Relaxed structures from a DFT study of O at the coincidence interface of Cu(111) with Si-terminated 3C-SiC(111)

They can include metastable forms and reference structures, such as a clean host or a free molecule. Learned potentials proposed many of the starting structures, and made any amorphous part.

A slab (C36Cu91OSi36, net moment 6.5 μB), relaxed in r2SCAN with the first 31 atoms held:
164
Lattice="8.8487 2.1895 0 -6.3205 6.5684 0 0 0 35.41" pbc="T T F"
Si -2.102 2.193 14.074
Si 0.854 2.906 14.081
Si 3.801 3.646 14.077
Si -4.214 4.379 14.081
Si -1.255 5.105 14.096
Si 1.691 5.828 14.074
Si -6.311 6.565 14.053
Si -3.354 7.295 14.074
Si -0.404 8.031 14.081
C 4.23 1.941 14.643
C 2.111 4.127 14.643
C 5.064 4.869 14.643
C 1.278 1.195 14.693
C 7.186 2.686 14.693
C -0.829 3.401 14.708
C -2.944 5.589 14.708
C 0.008 6.327 14.708
C 2.941 7.057 14.693
Cu -1.25 2.238 16.516
Cu -0.014 4.308 16.505
Cu -2.566 4.429 16.505
Cu -3.741 6.535 16.516
Cu 1.226 6.544 16.516
Cu -6.311 6.565 16.517
Cu -1.185 6.579 16.505
Cu 1.317 2.078 16.568
Cu 3.895 2.175 16.596
Cu 6.401 2.278 16.568
Cu 2.481 4.3 16.596
Cu 5.029 4.463 16.596
Cu 3.686 6.581 16.568
Si -2.099 2.188 6.506
Si 0.851 2.918 6.506
Si 3.802 3.646 6.503
Si -4.202 4.375 6.506
Si -1.255 5.106 6.501
Si 1.694 5.833 6.506
Si -6.311 6.565 6.502
Si -3.359 7.295 6.506
Si -0.414 8.023 6.506
C 1.274 1.213 7.11
C 4.223 1.943 7.118
C 7.172 2.673 7.11
C -0.834 3.403 7.114
C 2.116 4.132 7.118
C 5.065 4.862 7.118
C -2.939 5.592 7.114
C 0.009 6.321 7.114
C 2.959 7.051 7.11
Si 1.274 1.214 9.018
Si 4.224 1.943 9.024
Si 7.172 2.673 9.018
Si -0.835 3.403 9.023
Si 2.116 4.132 9.024
Si 5.065 4.863 9.024
Si -2.939 5.593 9.023
Si 0.009 6.321 9.023
Si 2.959 7.051 9.018
C -0.412 1.699 9.637
C 2.537 2.428 9.643
C 5.489 3.16 9.643
C -2.519 3.891 9.647
C 0.429 4.618 9.647
C 3.379 5.351 9.643
C -4.626 6.079 9.637
C -1.675 6.808 9.647
C 1.274 7.539 9.637
Si -0.412 1.701 11.539
Si 2.538 2.428 11.547
Si 5.488 3.161 11.547
Si 3.378 5.349 11.547
Si -4.625 6.078 11.539
Si 1.272 7.538 11.539
Si -2.52 3.892 11.553
Si 0.429 4.616 11.553
Si -1.673 6.809 11.553
C -2.092 2.188 12.164
C 0.85 2.909 12.166
C 3.801 3.646 12.157
C -4.209 4.381 12.166
C -1.255 5.106 12.182
C 1.69 5.839 12.164
C -6.311 6.565 12.155
C -3.363 7.289 12.164
C -0.405 8.027 12.166
Cu -0.009 1.449 18.613
Cu 2.553 1.458 18.619
Cu 5.097 1.454 18.614
Cu -1.279 3.647 18.588
Cu 1.257 3.617 18.613
Cu 3.801 3.644 18.629
Cu 6.319 3.66 18.622
Cu 0.018 5.813 18.587
Cu 2.53 5.817 18.62
Cu -5.044 5.852 18.615
Cu -2.506 5.854 18.586
Cu 5.051 5.863 18.613
Cu 1.286 8.011 18.612
Cu 1.269 0.724 20.682
Cu -2.527 2.917 20.678
Cu -0.004 2.907 20.67
Cu 2.531 2.909 20.689
Cu 5.066 2.908 20.689
Cu 7.589 2.905 20.681
Cu -3.785 5.111 20.674
Cu -1.261 5.101 20.658
Cu 1.267 5.094 20.672
Cu 3.8 5.103 20.688
Cu -2.516 7.292 20.674
Cu 0.014 7.282 20.674
Cu 2.536 7.288 20.681
Cu -1.265 2.176 22.736
Cu 1.262 2.179 22.743
Cu 3.795 2.178 22.745
Cu 6.323 2.174 22.746
Cu -2.527 4.369 22.738
Cu -0.003 4.366 22.729
Cu 2.528 4.37 22.736
Cu 5.059 4.366 22.744
Cu -3.79 6.558 22.74
Cu -1.263 6.554 22.733
Cu 1.265 6.554 22.741
Cu 3.795 6.561 22.741
Cu 2.531 8.745 22.744
Cu -0.002 1.444 24.806
Cu 2.523 1.443 24.804
Cu 5.048 1.44 24.808
Cu -1.268 3.634 24.797
Cu 1.26 3.638 24.798
Cu 3.785 3.643 24.808
Cu 6.324 3.633 24.808
Cu -5.058 5.826 24.814
Cu -2.534 5.825 24.805
Cu -0.006 5.824 24.798
Cu 2.527 5.829 24.807
Cu 5.049 5.828 24.805
Cu 1.266 8.014 24.807
Cu -2.544 2.904 26.845
Cu -0.012 2.899 26.849
Cu 2.52 2.89 26.845
Cu 5.049 2.899 26.836
Cu 1.261 5.087 26.85
Cu 0 7.282 26.846
Cu 1.254 0.705 26.88
Cu 7.592 2.89 26.886
Cu -3.803 5.094 26.881
Cu -1.272 5.093 26.85
Cu 3.784 5.108 26.887
Cu -2.552 7.268 26.885
Cu 2.529 7.281 26.882
Cu -1.289 2.181 28.887
Cu 1.252 2.21 28.876
Cu 3.797 2.179 28.885
Cu 6.295 2.174 28.886
Cu -2.5 4.339 28.878
Cu 2.516 4.338 28.888
Cu 5.049 4.338 28.887
Cu -0.008 4.358 28.9
Cu 1.221 6.524 28.876
Cu -1.255 6.554 28.888
Cu 8.77 2.211 28.995
Cu 3.78 6.464 28.997
Cu -3.732 6.584 28.994
O -5.067 5.816 30.056

A slab (C36Cu91OSi36, net moment 4 μB), relaxed in r2SCAN with the first 31 atoms held:
164
Lattice="8.8487 2.1895 0 -6.3205 6.5684 0 0 0 35.41" pbc="T T F"
Si -2.102 2.193 14.074
Si 0.854 2.906 14.081
Si 3.801 3.646 14.077
Si -4.214 4.379 14.081
Si -1.255 5.105 14.096
Si 1.691 5.828 14.074
Si -6.311 6.565 14.053
Si -3.354 7.295 14.074
Si -0.404 8.031 14.081
C 4.23 1.941 14.643
C 2.111 4.127 14.643
C 5.064 4.869 14.643
C 1.278 1.195 14.693
C 7.186 2.686 14.693
C -0.829 3.401 14.708
C -2.944 5.589 14.708
C 0.008 6.327 14.708
C 2.941 7.057 14.693
Cu -1.25 2.238 16.516
Cu -0.014 4.308 16.505
Cu -2.566 4.429 16.505
Cu -3.741 6.535 16.516
Cu 1.226 6.544 16.516
Cu -6.311 6.565 16.517
Cu -1.185 6.579 16.505
Cu 1.317 2.078 16.568
Cu 3.895 2.175 16.596
Cu 6.401 2.278 16.568
Cu 2.481 4.3 16.596
Cu 5.029 4.463 16.596
Cu 3.686 6.581 16.568
O -1.334 5.208 4.794
Si -1.269 5.104 6.34
Si -2.07 2.216 6.445
Si 0.029 0.016 6.452
Si 0.835 2.922 6.457
Si 3.78 3.651 6.45
Si 1.682 5.812 6.454
Si -3.386 7.283 6.454
Si -4.182 4.391 6.798
Si -0.413 7.995 6.781
C 1.269 1.221 7.107
C 4.216 1.94 7.066
C 7.171 2.673 7.055
C -0.839 3.426 7.096
C 2.114 4.127 7.103
C 5.071 4.857 7.065
C -2.925 5.608 7.123
C 0.008 6.294 7.108
C 2.956 7.051 7.057
Si 1.27 1.213 9.003
Si 4.215 1.941 9.031
Si 7.18 2.678 9.022
Si -0.836 3.407 8.987
Si 2.113 4.129 9.004
Si 5.069 4.865 9.035
Si -2.937 5.6 9.04
Si 0.014 6.304 9.03
Si 2.959 7.054 9.031
C -0.414 1.704 9.617
C 2.534 2.427 9.624
C 5.489 3.159 9.619
C -2.516 3.892 9.638
C 0.431 4.609 9.635
C 3.378 5.348 9.626
C -4.629 6.083 9.634
C -1.669 6.811 9.64
C 1.274 7.539 9.622
Si -0.414 1.701 11.534
Si 2.539 2.427 11.545
Si 5.488 3.164 11.55
Si 0.429 4.614 11.549
Si 3.378 5.349 11.548
Si -4.627 6.079 11.544
Si 1.276 7.538 11.543
Si -2.519 3.891 11.553
Si -1.674 6.808 11.559
C 3.801 3.645 12.143
C -6.312 6.567 12.146
C -2.092 2.188 12.152
C 0.85 2.908 12.151
C -4.209 4.38 12.155
C -1.254 5.105 12.17
C 1.69 5.838 12.151
C -3.363 7.29 12.154
C -0.405 8.028 12.151
Cu -0.008 1.451 18.612
Cu 2.557 1.457 18.619
Cu 5.1 1.454 18.612
Cu -1.279 3.65 18.587
Cu 1.256 3.617 18.612
Cu 3.802 3.644 18.626
Cu 6.32 3.661 18.62
Cu 0.019 5.812 18.586
Cu 2.53 5.816 18.619
Cu -5.042 5.853 18.612
Cu -2.503 5.854 18.586
Cu 5.051 5.865 18.613
Cu 1.288 8.011 18.612
Cu 1.271 0.725 20.68
Cu -2.524 2.918 20.676
Cu -0.003 2.908 20.673
Cu 2.534 2.91 20.686
Cu 5.068 2.909 20.687
Cu 7.592 2.909 20.681
Cu -3.782 5.113 20.674
Cu -1.256 5.102 20.661
Cu 1.27 5.094 20.674
Cu 3.802 5.104 20.688
Cu -2.512 7.293 20.674
Cu 0.018 7.283 20.673
Cu 2.54 7.29 20.681
Cu -1.263 2.178 22.739
Cu 1.264 2.178 22.741
Cu 3.797 2.178 22.74
Cu 6.328 2.175 22.741
Cu -2.523 4.371 22.735
Cu 0.001 4.366 22.736
Cu 2.531 4.368 22.74
Cu 5.062 4.369 22.74
Cu -3.785 6.56 22.739
Cu -1.256 6.556 22.736
Cu 1.27 6.553 22.739
Cu 3.8 6.56 22.741
Cu 2.533 8.745 22.744
Cu -0.001 1.45 24.804
Cu 5.058 1.449 24.805
Cu 2.529 1.451 24.804
Cu -1.264 3.639 24.803
Cu 1.265 3.64 24.804
Cu 3.793 3.639 24.804
Cu 6.321 3.638 24.804
Cu -5.053 5.83 24.805
Cu -2.525 5.829 24.804
Cu 0.002 5.828 24.805
Cu 2.531 5.829 24.805
Cu 5.058 5.829 24.804
Cu 1.266 8.016 24.806
Cu 1.261 0.715 26.86
Cu -2.53 2.903 26.861
Cu -0.003 2.903 26.861
Cu 2.526 2.903 26.861
Cu 5.054 2.902 26.862
Cu 7.581 2.901 26.861
Cu -3.793 5.093 26.861
Cu -1.266 5.091 26.861
Cu 1.263 5.092 26.862
Cu 3.791 5.092 26.862
Cu -2.531 7.281 26.861
Cu -0.002 7.28 26.862
Cu 2.528 7.282 26.862
Cu -1.266 2.171 28.902
Cu 1.262 2.173 28.902
Cu 3.79 2.171 28.904
Cu 6.318 2.171 28.904
Cu -2.53 4.361 28.904
Cu -0.001 4.362 28.904
Cu 2.527 4.361 28.904
Cu 5.055 4.36 28.904
Cu -3.795 6.551 28.902
Cu -1.266 6.55 28.904
Cu 1.263 6.551 28.904
Cu 3.792 6.55 28.904
Cu 2.526 8.74 28.902

A slab (C36Cu91OSi36, net moment 6.5 μB), relaxed in r2SCAN with the first 31 atoms held:
164
Lattice="8.8487 2.1895 0 -6.3205 6.5684 0 0 0 35.41" pbc="T T F"
Si -2.102 2.193 14.074
Si 0.854 2.906 14.081
Si 3.801 3.646 14.077
Si -4.214 4.379 14.081
Si -1.255 5.105 14.096
Si 1.691 5.828 14.074
Si -6.311 6.565 14.053
Si -3.354 7.295 14.074
Si -0.404 8.031 14.081
C 4.23 1.941 14.643
C 2.111 4.127 14.643
C 5.064 4.869 14.643
C 1.278 1.195 14.693
C 7.186 2.686 14.693
C -0.829 3.401 14.708
C -2.944 5.589 14.708
C 0.008 6.327 14.708
C 2.941 7.057 14.693
Cu -1.25 2.238 16.516
Cu -0.014 4.308 16.505
Cu -2.566 4.429 16.505
Cu -3.741 6.535 16.516
Cu 1.226 6.544 16.516
Cu -6.311 6.565 16.517
Cu -1.185 6.579 16.505
Cu 1.317 2.078 16.568
Cu 3.895 2.175 16.596
Cu 6.401 2.278 16.568
Cu 2.481 4.3 16.596
Cu 5.029 4.463 16.596
Cu 3.686 6.581 16.568
Si -2.099 2.188 6.506
Si 0.851 2.918 6.506
Si 3.801 3.646 6.504
Si -4.202 4.375 6.506
Si -1.255 5.106 6.501
Si 1.694 5.833 6.506
Si -6.311 6.565 6.502
Si -3.36 7.295 6.506
Si -0.414 8.023 6.506
C 1.273 1.213 7.11
C 4.223 1.943 7.119
C 7.172 2.673 7.11
C -0.834 3.403 7.114
C 2.116 4.132 7.118
C 5.065 4.862 7.119
C -2.94 5.592 7.114
C 0.009 6.321 7.114
C 2.959 7.051 7.11
Si 1.274 1.213 9.018
Si 4.223 1.943 9.024
Si 7.172 2.673 9.018
Si -0.835 3.403 9.023
Si 2.116 4.132 9.024
Si 5.065 4.863 9.024
Si -2.939 5.593 9.023
Si 0.009 6.321 9.023
Si 2.959 7.051 9.018
C -0.412 1.699 9.636
C 2.537 2.427 9.643
C 5.489 3.16 9.643
C -2.519 3.891 9.647
C 0.429 4.618 9.647
C 3.379 5.35 9.643
C -4.626 6.079 9.636
C -1.675 6.807 9.647
C 1.274 7.539 9.637
Si -0.412 1.7 11.539
Si 2.538 2.428 11.547
Si 5.488 3.161 11.547
Si 3.378 5.349 11.547
Si -4.625 6.078 11.538
Si 1.272 7.538 11.539
Si -2.521 3.892 11.553
Si 0.429 4.616 11.553
Si -1.673 6.808 11.553
C -2.092 2.188 12.164
C 0.85 2.909 12.166
C 3.801 3.646 12.157
C -4.209 4.381 12.166
C -1.255 5.105 12.182
C 1.69 5.839 12.164
C -6.311 6.565 12.154
C -3.363 7.289 12.164
C -0.406 8.026 12.166
Cu -0.006 1.451 18.612
Cu 2.556 1.458 18.62
Cu 5.1 1.456 18.612
Cu 1.259 3.618 18.614
Cu 3.805 3.645 18.627
Cu -1.277 3.65 18.587
Cu 6.322 3.661 18.62
Cu 0.02 5.814 18.587
Cu 2.532 5.818 18.621
Cu -5.042 5.853 18.612
Cu -2.503 5.854 18.587
Cu 5.052 5.864 18.613
Cu 1.289 8.013 18.612
Cu 1.275 0.724 20.679
Cu -2.522 2.919 20.676
Cu -0.001 2.909 20.673
Cu 2.536 2.911 20.685
Cu 5.071 2.91 20.686
Cu 7.595 2.912 20.68
Cu -3.78 5.113 20.673
Cu -1.254 5.102 20.66
Cu 1.27 5.094 20.675
Cu 3.802 5.105 20.686
Cu -2.509 7.292 20.675
Cu 0.02 7.284 20.673
Cu 2.539 7.29 20.68
Cu -1.26 2.183 22.743
Cu 1.268 2.178 22.737
Cu 3.802 2.18 22.737
Cu 6.333 2.179 22.736
Cu -2.519 4.376 22.738
Cu 0.002 4.368 22.738
Cu 2.534 4.369 22.737
Cu 5.065 4.372 22.736
Cu -6.312 6.558 22.742
Cu -3.78 6.561 22.743
Cu -1.252 6.557 22.738
Cu 1.271 6.555 22.744
Cu 3.8 6.563 22.737
Cu 5.065 1.448 24.798
Cu 0.007 1.454 24.802
Cu 2.538 1.451 24.802
Cu -1.262 3.641 24.815
Cu 1.266 3.639 24.797
Cu 3.797 3.64 24.798
Cu 6.323 3.643 24.802
Cu -5.048 5.825 24.802
Cu -2.518 5.831 24.815
Cu 0.006 5.825 24.816
Cu 2.532 5.825 24.802
Cu 5.062 5.832 24.797
Cu 1.265 8.018 24.803
Cu 1.271 0.711 26.842
Cu 2.533 2.904 26.845
Cu 5.058 2.905 26.845
Cu 7.588 2.91 26.843
Cu 3.795 5.093 26.845
Cu 2.526 7.282 26.842
Cu -2.528 2.916 26.877
Cu 0.007 2.92 26.873
Cu -3.777 5.082 26.872
Cu -1.26 5.093 26.886
Cu 1.259 5.085 26.879
Cu -2.514 7.279 26.878
Cu -0.013 7.279 26.873
Cu -1.259 2.132 28.883
Cu 1.284 2.164 28.881
Cu 3.802 2.188 28.887
Cu 6.322 2.192 28.882
Cu 2.541 4.349 28.886
Cu 5.043 4.36 28.886
Cu 3.778 6.541 28.879
Cu -3.827 6.57 28.882
Cu 1.302 6.576 28.882
Cu 2.53 8.742 28.887
Cu -2.591 4.333 29.006
Cu 0.063 4.323 29.009
Cu -1.254 6.621 29.011
O -1.263 5.087 30.09

A slab (C36Cu91Si36, net moment 6.1 μB), relaxed in r2SCAN with the first 31 atoms held:
163
Lattice="8.8487 2.1895 0 -6.3205 6.5684 0 0 0 35.41" pbc="T T F"
Si -2.102 2.193 14.074
Si 0.854 2.906 14.081
Si 3.801 3.646 14.077
Si -4.214 4.379 14.081
Si -1.255 5.105 14.096
Si 1.691 5.828 14.074
Si -6.311 6.565 14.053
Si -3.354 7.295 14.074
Si -0.404 8.031 14.081
C 4.23 1.941 14.643
C 2.111 4.127 14.643
C 5.064 4.869 14.643
C 1.278 1.195 14.693
C 7.186 2.686 14.693
C -0.829 3.401 14.708
C -2.944 5.589 14.708
C 0.008 6.327 14.708
C 2.941 7.057 14.693
Cu -1.25 2.238 16.516
Cu -0.014 4.308 16.505
Cu -2.566 4.429 16.505
Cu -3.741 6.535 16.516
Cu 1.226 6.544 16.516
Cu -6.311 6.565 16.517
Cu -1.185 6.579 16.505
Cu 1.317 2.078 16.568
Cu 3.895 2.175 16.596
Cu 6.401 2.278 16.568
Cu 2.481 4.3 16.596
Cu 5.029 4.463 16.596
Cu 3.686 6.581 16.568
Si 0.002 0.019 6.467
Si 2.955 0.749 6.472
Si -2.077 2.18 6.47
Si 0.85 2.917 6.475
Si 3.787 3.63 6.475
Si -1.231 5.1 6.471
Si 1.676 5.819 6.472
Si -0.412 8.022 6.475
Si -4.203 4.376 6.788
C 1.273 1.214 7.102
C 4.226 1.942 7.109
C 7.17 2.671 7.103
C -0.834 3.402 7.106
C 2.115 4.131 7.106
C 5.069 4.851 7.08
C -2.929 5.602 7.075
C 0.009 6.323 7.11
C 2.946 7.056 7.071
Si 1.272 1.218 9.01
Si 4.22 1.944 9.013
Si 7.174 2.676 9.008
Si -0.83 3.401 9.015
Si 2.112 4.128 9.015
Si 5.066 4.857 9.042
Si -2.934 5.598 9.04
Si 0.01 6.317 9.014
Si 2.952 7.053 9.036
C -0.412 1.699 9.627
C 2.537 2.427 9.632
C 5.49 3.156 9.63
C -2.517 3.89 9.636
C 0.429 4.617 9.637
C 3.376 5.349 9.63
C -4.627 6.081 9.625
C -1.672 6.81 9.634
C 1.27 7.54 9.625
Si -0.411 1.701 11.537
Si 2.537 2.428 11.544
Si 5.487 3.162 11.548
Si -4.625 6.079 11.542
Si 1.273 7.538 11.54
Si -2.519 3.891 11.556
Si 0.429 4.615 11.55
Si 3.377 5.347 11.55
Si -1.674 6.808 11.553
C 3.801 3.645 12.146
C -6.312 6.565 12.146
C -2.092 2.188 12.154
C 0.85 2.909 12.157
C -4.209 4.38 12.155
C -1.255 5.106 12.172
C 1.689 5.839 12.154
C -3.363 7.29 12.154
C -0.406 8.026 12.154
Cu -0.008 1.45 18.612
Cu 2.556 1.457 18.619
Cu 5.099 1.454 18.613
Cu -1.279 3.649 18.587
Cu 1.256 3.616 18.612
Cu 3.802 3.644 18.627
Cu 6.319 3.66 18.62
Cu 0.019 5.811 18.586
Cu 2.53 5.816 18.62
Cu -5.043 5.852 18.612
Cu -2.504 5.854 18.586
Cu 5.051 5.864 18.613
Cu 1.288 8.01 18.612
Cu 1.27 0.724 20.68
Cu -2.525 2.916 20.676
Cu -0.004 2.907 20.672
Cu 2.533 2.909 20.686
Cu 5.067 2.908 20.688
Cu 7.591 2.907 20.681
Cu -3.783 5.112 20.674
Cu -1.257 5.101 20.66
Cu 1.269 5.093 20.674
Cu 3.801 5.103 20.688
Cu -2.513 7.291 20.674
Cu 0.017 7.282 20.673
Cu 2.54 7.289 20.681
Cu -1.264 2.176 22.739
Cu 1.263 2.176 22.741
Cu 3.796 2.176 22.74
Cu 6.327 2.173 22.741
Cu -2.524 4.369 22.735
Cu 0 4.365 22.735
Cu 2.53 4.367 22.74
Cu 5.061 4.367 22.74
Cu -3.786 6.558 22.739
Cu -1.258 6.554 22.736
Cu 1.269 6.552 22.739
Cu 3.798 6.559 22.741
Cu 2.532 8.744 22.744
Cu -0.002 1.448 24.804
Cu 2.527 1.448 24.804
Cu 5.057 1.447 24.805
Cu -1.265 3.637 24.803
Cu 1.263 3.637 24.804
Cu 3.792 3.637 24.803
Cu 6.32 3.635 24.804
Cu -5.055 5.828 24.805
Cu -2.527 5.827 24.804
Cu 0.001 5.825 24.805
Cu 2.529 5.827 24.805
Cu 5.056 5.827 24.804
Cu 1.264 8.014 24.806
Cu 1.259 0.712 26.86
Cu -2.532 2.9 26.861
Cu -0.005 2.901 26.861
Cu 2.525 2.9 26.861
Cu 5.052 2.9 26.862
Cu 7.579 2.899 26.861
Cu -3.794 5.09 26.861
Cu -1.268 5.089 26.861
Cu 1.262 5.089 26.862
Cu 3.79 5.09 26.862
Cu -2.532 7.279 26.861
Cu -0.004 7.278 26.862
Cu 2.527 7.28 26.862
Cu -1.268 2.168 28.902
Cu 1.26 2.17 28.902
Cu 3.788 2.168 28.904
Cu 6.316 2.168 28.904
Cu -2.531 4.358 28.904
Cu -0.003 4.359 28.904
Cu 2.526 4.359 28.904
Cu 5.053 4.357 28.904
Cu -3.797 6.548 28.902
Cu -1.268 6.547 28.904
Cu 1.261 6.548 28.904
Cu 3.79 6.547 28.903
Cu 2.524 8.737 28.902

A slab (C36Cu91OSi36, net moment 6 μB), relaxed in r2SCAN with the first 31 atoms held:
164
Lattice="8.8487 2.1895 0 -6.3205 6.5684 0 0 0 35.41" pbc="T T F"
Si -2.102 2.193 14.074
Si 0.854 2.906 14.081
Si 3.801 3.646 14.077
Si -4.214 4.379 14.081
Si -1.255 5.105 14.096
Si 1.691 5.828 14.074
Si -6.311 6.565 14.053
Si -3.354 7.295 14.074
Si -0.404 8.031 14.081
C 4.23 1.941 14.643
C 2.111 4.127 14.643
C 5.064 4.869 14.643
C 1.278 1.195 14.693
C 7.186 2.686 14.693
C -0.829 3.401 14.708
C -2.944 5.589 14.708
C 0.008 6.327 14.708
C 2.941 7.057 14.693
Cu -1.25 2.238 16.516
Cu -0.014 4.308 16.505
Cu -2.566 4.429 16.505
Cu -3.741 6.535 16.516
Cu 1.226 6.544 16.516
Cu -6.311 6.565 16.517
Cu -1.185 6.579 16.505
Cu 1.317 2.078 16.568
Cu 3.895 2.175 16.596
Cu 6.401 2.278 16.568
Cu 2.481 4.3 16.596
Cu 5.029 4.463 16.596
Cu 3.686 6.581 16.568
O 2.543 2.434 5.451
Si 6.759 4.34 6.377
Si -1.228 5.131 6.377
Si 4.609 6.574 6.377
Si 1.692 5.841 6.517
Si -0.406 8.021 6.517
Si 2.531 8.748 6.512
Si 2.916 0.907 6.576
Si 1.03 2.865 6.576
Si 3.666 3.515 6.577
C -0.766 3.383 6.917
C 5.014 4.812 6.917
C -2.957 5.66 6.916
C 7.17 2.679 7.102
C 0.004 6.316 7.107
C 2.965 7.049 7.102
C 1.239 1.18 7.221
C 4.269 1.929 7.23
C 2.104 4.178 7.23
Si -0.807 3.395 8.944
Si 5.045 4.843 8.945
Si -2.946 5.62 8.944
Si 7.171 2.676 9.012
Si 0.006 6.318 9.018
Si 2.962 7.05 9.012
Si 1.262 1.202 9.091
Si 4.239 1.938 9.099
Si 2.111 4.147 9.099
C -2.519 3.89 9.499
C -0.425 1.709 9.631
C 5.495 3.175 9.636
C 0.412 4.615 9.641
C 3.394 5.355 9.636
C -4.616 6.065 9.631
C -1.678 6.791 9.641
C 1.274 7.538 9.62
C 2.536 2.427 9.671
Si -0.418 1.707 11.542
Si -2.521 3.891 11.512
Si -4.618 6.071 11.542
Si 1.272 7.538 11.534
Si 2.538 2.428 11.573
Si 5.489 3.17 11.55
Si 0.42 4.613 11.556
Si 3.387 5.35 11.55
Si -1.677 6.8 11.556
C -2.095 2.198 12.144
C -4.199 4.377 12.146
C 1.691 5.837 12.145
C -6.31 6.566 12.137
C -0.408 8.027 12.148
C 0.847 2.911 12.162
C 3.804 3.648 12.152
C -1.262 5.098 12.161
C -3.362 7.286 12.159
Cu -0.006 1.452 18.612
Cu 2.558 1.459 18.619
Cu 5.102 1.456 18.612
Cu 1.257 3.618 18.612
Cu 3.804 3.646 18.626
Cu -1.277 3.651 18.587
Cu 6.322 3.663 18.619
Cu 0.021 5.813 18.586
Cu 2.532 5.818 18.619
Cu -5.041 5.855 18.611
Cu -2.501 5.856 18.586
Cu 5.052 5.866 18.613
Cu 1.29 8.012 18.611
Cu 1.274 0.728 20.68
Cu -2.521 2.921 20.675
Cu 0 2.911 20.673
Cu 2.536 2.913 20.686
Cu 5.071 2.912 20.687
Cu 7.595 2.912 20.68
Cu -3.779 5.116 20.673
Cu -1.253 5.105 20.661
Cu 1.273 5.097 20.674
Cu 3.805 5.107 20.687
Cu -2.509 7.296 20.674
Cu 0.021 7.286 20.673
Cu 2.543 7.293 20.68
Cu -1.259 2.183 22.739
Cu 1.268 2.183 22.741
Cu 3.802 2.183 22.74
Cu 6.332 2.179 22.741
Cu -2.519 4.375 22.735
Cu 0.005 4.371 22.735
Cu 2.536 4.373 22.74
Cu 5.066 4.373 22.74
Cu -6.311 6.561 22.744
Cu -3.781 6.565 22.739
Cu -1.252 6.561 22.735
Cu 1.274 6.558 22.739
Cu 3.804 6.565 22.74
Cu 0.004 1.455 24.804
Cu 2.534 1.456 24.803
Cu 5.063 1.454 24.805
Cu -1.259 3.645 24.803
Cu 1.269 3.645 24.803
Cu 3.798 3.644 24.803
Cu 6.326 3.643 24.804
Cu -5.048 5.835 24.805
Cu -2.521 5.835 24.803
Cu 0.007 5.833 24.805
Cu 2.535 5.834 24.805
Cu 5.063 5.834 24.803
Cu 1.271 8.021 24.806
Cu 1.266 0.721 26.86
Cu -2.525 2.909 26.861
Cu 0.002 2.91 26.86
Cu 2.532 2.909 26.861
Cu 5.059 2.909 26.862
Cu 7.586 2.908 26.861
Cu -3.787 5.099 26.86
Cu -1.26 5.098 26.861
Cu 1.269 5.098 26.862
Cu 3.797 5.099 26.862
Cu -2.525 7.288 26.861
Cu 0.003 7.286 26.862
Cu 2.534 7.289 26.861
Cu -1.26 2.178 28.902
Cu 1.267 2.18 28.902
Cu 3.796 2.178 28.903
Cu 6.323 2.177 28.903
Cu -2.524 4.367 28.903
Cu 0.005 4.368 28.903
Cu 2.533 4.368 28.904
Cu 5.061 4.367 28.904
Cu -3.789 6.557 28.901
Cu -1.26 6.557 28.903
Cu 1.269 6.558 28.903
Cu 3.797 6.557 28.903
Cu 2.531 8.747 28.902
